Relaxed surfaces of In2Ge2O7 (Fd-3m)

Miller indices refer to the conventional cell with roughly a = 9.7 Å. A slab's termination, or an adsorbate's site, needn't be the most stable one. Unless it was free, the lattice is the bulk crystal's, which may come from another functional.

A (331) slab (20 Ge, 20 In and 70 O atoms), relaxed in r2SCAN+rVV10 with the first 43 atoms held:
110
Lattice="6.8702 0 0 3.4351 14.9732 0 0 0 25.8972" pbc="T T F"
Ge 3.435 4.728 10.895
Ge 6.87 4.728 10.895
Ge 5.153 12.215 10.895
In 8.588 12.215 10.895
O 1.718 3.984 11.071
O 3.753 11.106 11.483
O 6.552 11.106 11.483
O 5.153 1.619 11.628
O 1.718 1.182 11.731
In 0 0 12.01
In 3.435 0 12.01
O 3.117 6.232 11.979
O 7.188 6.232 11.979
Ge 1.718 7.487 12.01
In 5.153 7.487 12.01
O 3.117 8.742 12.04
O 7.188 8.742 12.04
O 8.588 13.791 12.288
O 5.153 13.354 12.391
O 3.753 3.867 12.536
O 6.552 3.867 12.536
O 8.588 10.99 12.949
In 1.718 2.758 13.124
Ge 5.153 2.758 13.124
Ge 3.435 10.245 13.124
Ge 6.87 10.245 13.124
O 5.153 9.5 13.3
O 3.753 1.649 13.712
O 6.552 1.649 13.712
O 1.718 7.136 13.857
O 5.153 6.699 13.96
In 3.435 5.516 14.239
In 6.87 5.516 14.239
O 3.753 11.748 14.208
O 6.552 11.748 14.208
Ge 5.153 13.003 14.239
In 8.588 13.003 14.239
O 3.753 14.258 14.269
O 6.552 14.258 14.269
O 1.718 4.334 14.517
O 5.153 3.897 14.62
O 3.117 9.384 14.765
O 7.188 9.384 14.765
O 1.718 5.699 7.141
O 5.153 5.388 7.182
In 3.406 4.304 7.654
In 6.899 4.304 7.654
O 5.153 2.741 7.763
O 1.718 3 7.777
O 5.153 14.232 8.037
O 3.243 8.01 8.143
O 7.063 8.01 8.143
O 8.588 13.739 8.24
In 5.153 6.967 8.514
Ge 1.718 6.904 8.573
Ge 3.442 14.236 8.72
Ge 6.864 14.236 8.72
O 3.11 5.659 9.319
O 7.195 5.659 9.319
O 3.641 0.873 9.372
O 6.664 0.873 9.372
O 5.153 11.18 9.36
Ge 5.153 2.175 9.47
O 8.588 10.75 9.485
In 1.718 2.251 9.693
In 3.41 9.524 9.728
In 6.895 9.524 9.728
O 3.729 3.212 9.896
O 6.576 3.212 9.896
O 5.153 8.364 10.14
O 8.588 7.88 10.183
O 3.632 13.414 10.293
O 6.673 13.414 10.293
O 5.153 5.422 10.825
O 1.718 1.575 15.216
In 5.153 8.46 15.168
Ge 8.588 8.312 15.276
Ge 3.419 0.786 15.398
Ge 6.886 0.786 15.398
O 5.153 0.063 15.569
O 3.165 7.117 15.939
O 7.141 7.117 15.939
O 5.153 12.525 16.096
O 8.588 12.138 16.212
Ge 5.153 3.483 16.354
O 3.751 2.331 16.477
O 6.554 2.331 16.477
In 1.718 3.444 16.508
O 3.825 4.711 16.729
O 6.48 4.711 16.729
O 5.153 9.763 16.801
In 3.439 11.058 16.842
In 6.866 11.058 16.842
O 8.588 9.32 16.854
O 3.798 14.882 17.003
O 6.508 14.882 17.003
Ge 3.362 6.277 17.521
Ge 6.944 6.277 17.521
Ge 5.153 13.67 17.473
In 8.588 13.844 17.496
O 1.718 5.349 17.71
O 5.153 6.776 17.832
O 3.654 12.768 18.226
O 6.652 12.768 18.226
Ge 8.588 8.858 18.601
In 5.153 8.791 18.71
O 3.023 7.491 18.799
O 7.282 7.491 18.799
O 3.23 9.944 18.866
O 7.075 9.944 18.866

A (211) slab (24 Ge, 24 In and 84 O atoms), relaxed in r2SCAN+rVV10 with the first 56 atoms held:
132
Lattice="6.8702 0 0 0 16.8284 0 0 0 26.2395" pbc="T T F"
O 3.753 3.246 10.953
O 6.552 3.246 10.953
O 3.753 15.868 10.953
O 6.552 15.868 10.953
In 0 5.609 11.136
In 3.435 5.609 11.136
Ge 0 14.024 11.136
Ge 3.435 14.024 11.136
O 0.318 7.972 11.32
O 3.117 7.972 11.32
O 0.318 12.18 11.32
O 3.117 12.18 11.32
O 5.153 0.961 11.761
O 5.153 13.582 11.761
O 1.718 0.701 12.128
In 1.718 2.805 12.128
Ge 5.153 2.805 12.128
O 1.718 4.908 12.128
Ge 1.718 11.219 12.128
In 5.153 11.219 12.128
O 5.153 4.649 12.495
O 5.153 8.856 12.495
O 0.318 10.258 12.936
O 3.117 10.258 12.936
O 0.318 14.465 12.936
O 3.117 14.465 12.936
In 0 0 13.12
In 3.435 0 13.12
Ge 0 8.414 13.12
Ge 3.435 8.414 13.12
O 3.753 2.363 13.303
O 6.552 2.363 13.303
O 3.753 6.57 13.303
O 6.552 6.57 13.303
O 1.718 7.972 13.744
O 1.718 12.18 13.744
In 1.718 5.609 14.111
Ge 5.153 5.609 14.111
O 5.153 11.92 14.111
Ge 1.718 14.024 14.111
In 5.153 14.024 14.111
O 5.153 16.127 14.111
O 1.718 3.246 14.478
O 1.718 15.868 14.478
O 3.753 4.649 14.92
O 6.552 4.649 14.92
O 3.753 8.856 14.92
O 6.552 8.856 14.92
Ge 0 2.805 15.103
Ge 3.435 2.805 15.103
In 0 11.219 15.103
In 3.435 11.219 15.103
O 0.318 0.961 15.286
O 3.117 0.961 15.286
O 0.318 13.582 15.286
O 3.117 13.582 15.286
O 6.637 5.536 6.759
O 2.23 6.285 6.795
O 4.781 15.031 7.123
O 3.3 1.942 7.152
In 3.706 0.001 7.323
O 0.839 3.112 7.473
Ge 1.215 4.89 7.559
O 5.148 11.952 7.848
In 5.119 5.27 8.039
Ge 2.856 7.394 7.962
O 4.581 7.366 8.033
O 1.936 15.94 8.065
O 1.613 11.975 8.198
Ge 5.068 13.684 8.174
O 3.055 4.467 8.434
In 1.666 13.996 8.441
O 5.226 3.203 8.624
O 2.69 9.098 8.552
Ge 3.457 2.714 8.83
O 0.098 8.928 9.012
Ge 0.085 2.837 9.116
In 6.821 11.01 9.066
O 0.462 4.787 9.248
In 3.302 11.151 9.155
O 6.502 13.874 9.198
O 3.895 0.796 9.303
O 6.583 0.916 9.296
O 3.687 13.611 9.281
O 2.013 6.834 9.473
O 1.819 2.245 9.745
In 1.674 0.083 9.974
In 5.198 8.295 10.075
Ge 1.602 8.503 10.127
O 5.136 6.188 10.186
O 5.012 10.46 10.152
Ge 5.238 0.104 10.255
O 1.743 10.274 10.527
O 1.697 14.437 10.549
O 5.132 2.391 15.69
O 5.178 6.555 15.712
Ge 1.803 16.724 15.985
O 1.578 6.369 16.087
Ge 5.038 8.326 16.113
O 1.701 10.641 16.054
In 1.763 8.534 16.164
In 5.108 16.746 16.266
O 5.255 14.583 16.495
O 5.449 9.996 16.765
O 3.148 15.912 16.943
O 0.46 16.033 16.937
O 3.067 2.955 17.042
O 0.252 3.218 16.959
O 3.896 12.041 16.993
In 6.737 5.678 17.084
Ge 3.52 13.992 17.123
In 3.386 5.819 17.173
O 3.534 7.902 17.228
Ge 0.022 14.115 17.412
O 1.79 13.625 17.615
O 6.126 7.732 17.686
In 5.101 2.834 17.799
O 6.49 12.362 17.809
O 5.049 4.855 18.042
Ge 1.633 3.145 18.065
O 5.371 0.889 18.174
O 1.146 9.464 18.208
In 1.684 11.56 18.203
Ge 6.291 9.437 18.277
O 1.714 4.878 18.391
Ge 4.649 11.941 18.682
O 4.275 13.719 18.766
In 0.27 0 18.917
O 1.346 1.799 19.117
O 6.736 14.887 19.09
O 5.661 10.542 19.445
O 3.201 11.3 19.486

A (331) slab (20 Ge, 20 In and 70 O atoms), relaxed in r2SCAN+rVV10 with the first 44 atoms held:
110
Lattice="6.8702 0 0 3.4351 14.9732 0 0 0 25.3399" pbc="T T F"
O 5.153 5.473 10.72
Ge 3.435 4.728 10.895
Ge 6.87 4.728 10.895
Ge 5.153 12.215 10.895
In 8.588 12.215 10.895
O 1.718 3.984 11.071
O 3.753 11.106 11.483
O 6.552 11.106 11.483
O 5.153 1.619 11.628
O 1.718 1.182 11.731
In 0 0 12.01
In 3.435 0 12.01
O 3.117 6.232 11.979
O 7.188 6.232 11.979
Ge 1.718 7.487 12.01
In 5.153 7.487 12.01
O 3.117 8.742 12.04
O 7.188 8.742 12.04
O 8.588 13.791 12.288
O 5.153 13.354 12.391
O 3.753 3.867 12.536
O 6.552 3.867 12.536
O 8.588 10.99 12.949
In 1.718 2.758 13.124
Ge 5.153 2.758 13.124
Ge 3.435 10.245 13.124
Ge 6.87 10.245 13.124
O 5.153 9.5 13.3
O 3.753 1.649 13.712
O 6.552 1.649 13.712
O 1.718 7.136 13.857
O 5.153 6.699 13.96
In 3.435 5.516 14.239
In 6.87 5.516 14.239
O 3.753 11.748 14.208
O 6.552 11.748 14.208
Ge 5.153 13.003 14.239
In 8.588 13.003 14.239
O 3.753 14.258 14.269
O 6.552 14.258 14.269
O 1.718 4.334 14.517
O 5.153 3.897 14.62
O 3.117 9.384 14.765
O 7.188 9.384 14.765
O 1.718 5.477 7.147
O 5.153 5.187 7.225
O 3.644 10.506 7.366
O 6.662 10.506 7.366
O 3.799 12.955 7.441
O 6.507 12.955 7.441
In 8.588 11.623 7.507
Ge 5.153 11.586 7.617
In 3.439 4.069 7.715
In 6.866 4.069 7.715
O 5.153 2.536 7.832
O 1.718 2.86 7.784
O 3.228 7.779 8.061
O 7.078 7.779 8.061
Ge 1.718 6.726 8.537
O 1.718 0.004 8.58
In 5.153 6.755 8.559
O 8.588 13.577 8.631
Ge 3.512 14.179 8.73
Ge 6.793 14.179 8.73
O 3.093 5.596 9.301
O 7.213 5.596 9.301
O 5.153 11.174 9.374
In 3.393 9.384 9.492
In 6.912 9.384 9.492
O 8.588 10.708 9.458
O 3.793 0.737 9.613
O 6.512 0.737 9.613
Ge 5.153 2.035 9.608
In 1.718 1.998 9.658
O 3.733 3.193 9.893
O 6.572 3.193 9.893
O 8.588 7.863 10.13
O 5.153 8.34 10.058
O 3.71 13.338 10.333
O 6.595 13.338 10.333
O 1.718 1.49 15.223
In 5.153 8.468 15.21
Ge 3.434 0.714 15.403
Ge 6.871 0.714 15.403
Ge 8.588 8.393 15.39
O 5.153 0.033 15.583
O 3.238 7.137 15.996
O 7.067 7.137 15.996
O 5.153 12.545 16.029
O 8.588 12.163 16.123
In 1.718 3.257 16.425
Ge 5.153 3.432 16.357
O 3.76 2.282 16.471
O 6.545 2.282 16.471
In 3.433 10.97 16.524
In 6.872 10.97 16.524
O 3.682 4.633 16.843
O 6.623 4.633 16.843
O 5.153 9.798 16.777
O 8.588 9.467 16.908
O 3.788 14.81 17.039
O 6.518 14.81 17.039
Ge 3.448 6.284 17.546
Ge 6.857 6.284 17.546
Ge 5.153 13.552 17.475
In 8.588 13.724 17.515
O 5.153 6.649 18.145
O 3.636 12.578 18.14
O 6.67 12.578 18.14
O 1.718 6.103 18.194

A (111) slab (8 Ge, 8 In and 28 O atoms), relaxed in r2SCAN+rVV10 with the first 18 atoms held:
44
Lattice="6.8702 0 0 -3.4351 5.9497 0 0 0 24.1566" pbc="T T F"
O 3.753 0.183 10.494
O 6.552 0.183 10.494
O 5.153 2.608 10.494
Ge 0 1.983 10.935
Ge 3.435 1.983 10.935
In -1.718 4.958 10.935
Ge 1.718 4.958 10.935
O 1.718 1.358 11.377
O 0.318 3.783 11.377
O 3.117 3.783 11.377
O -0.318 1.8 12.779
O 3.753 1.8 12.779
O 1.718 5.325 12.779
O -1.718 4.958 13.039
In 1.718 0.992 13.74
Ge 5.153 0.992 13.74
In 0 3.966 13.74
In 3.435 3.966 13.74
O 1.718 1.225 7.225
O 0.202 3.85 7.225
O 3.233 3.85 7.225
O 5.153 0.992 7.443
In 3.437 0.001 8.05
In 6.868 0.001 8.05
Ge 1.718 2.975 8.046
In 5.153 2.973 8.05
O -1.718 4.958 8.888
O 0.344 2.182 9.133
O 3.091 2.182 9.133
O 1.718 4.561 9.133
O 1.718 2.975 14.636
O 3.701 0.153 14.79
O 6.605 0.153 14.79
O 5.153 2.668 14.79
Ge 3.494 0.034 16.598
Ge 6.811 0.034 16.598
O 1.718 0.585 16.623
Ge 5.153 2.907 16.598
O -0.352 4.17 16.623
O 3.788 4.17 16.623
In 1.718 2.975 16.831
O -0.344 1.785 17.149
O 3.779 1.785 17.149
O 1.718 5.355 17.149

A (110) slab (12 Ge, 12 In and 42 O atoms), relaxed in r2SCAN+rVV10 with the first 22 atoms held:
66
Lattice="6.8702 0 0 0 9.7159 0 0 0 23.2454" pbc="T T F"
Ge 0 0 10.605
Ge 3.435 0 10.605
O 1.718 0.765 10.605
O 5.153 3.194 10.605
O 1.718 3.643 10.605
In 0 4.858 10.605
In 3.435 4.858 10.605
O 5.153 6.072 10.605
O 1.718 6.522 10.605
O 5.153 8.951 10.605
O 3.753 1.214 12.005
O 6.552 1.214 12.005
O 0.318 8.501 12.005
O 3.117 8.501 12.005
In 1.718 2.429 12.323
Ge 5.153 2.429 12.323
Ge 1.718 7.287 12.323
In 5.153 7.287 12.323
O 3.753 3.643 12.64
O 6.552 3.643 12.64
O 0.318 6.072 12.64
O 3.117 6.072 12.64
O 1.718 4.633 6.59
O 5.153 5.082 6.59
O 5.153 1.534 7.122
O 1.718 8.182 7.122
O 1.718 1.229 7.163
Ge 0 4.858 7.241
Ge 3.435 4.858 7.241
O 5.153 8.487 7.163
In 0 0 7.312
In 3.435 0 7.312
O 3.637 3.569 8.454
O 6.668 3.569 8.454
O 0.202 6.147 8.454
O 3.233 6.147 8.454
Ge 5.153 2.33 8.798
Ge 1.718 7.386 8.798
In 1.718 2.247 8.963
In 5.153 7.469 8.963
O 3.749 1.219 9.237
O 6.556 1.219 9.237
O 0.314 8.497 9.237
O 3.121 8.497 9.237
O 1.718 1.209 14.039
O 5.153 1.592 14.018
O 1.718 4.074 14.045
O 5.153 5.642 14.045
O 1.718 8.124 14.018
O 5.153 8.507 14.039
Ge 0 4.858 14.096
Ge 3.435 4.858 14.096
In 0 0 14.358
In 3.435 0 14.358
O 3.799 3.651 15.459
O 6.506 3.651 15.459
O 0.364 6.065 15.459
O 3.071 6.065 15.459
Ge 5.153 2.377 15.637
Ge 1.718 7.339 15.637
In 1.718 2.54 15.707
In 5.153 7.176 15.707
O 3.653 1.348 16.15
O 6.653 1.348 16.15
O 0.218 8.368 16.15
O 3.218 8.368 16.15
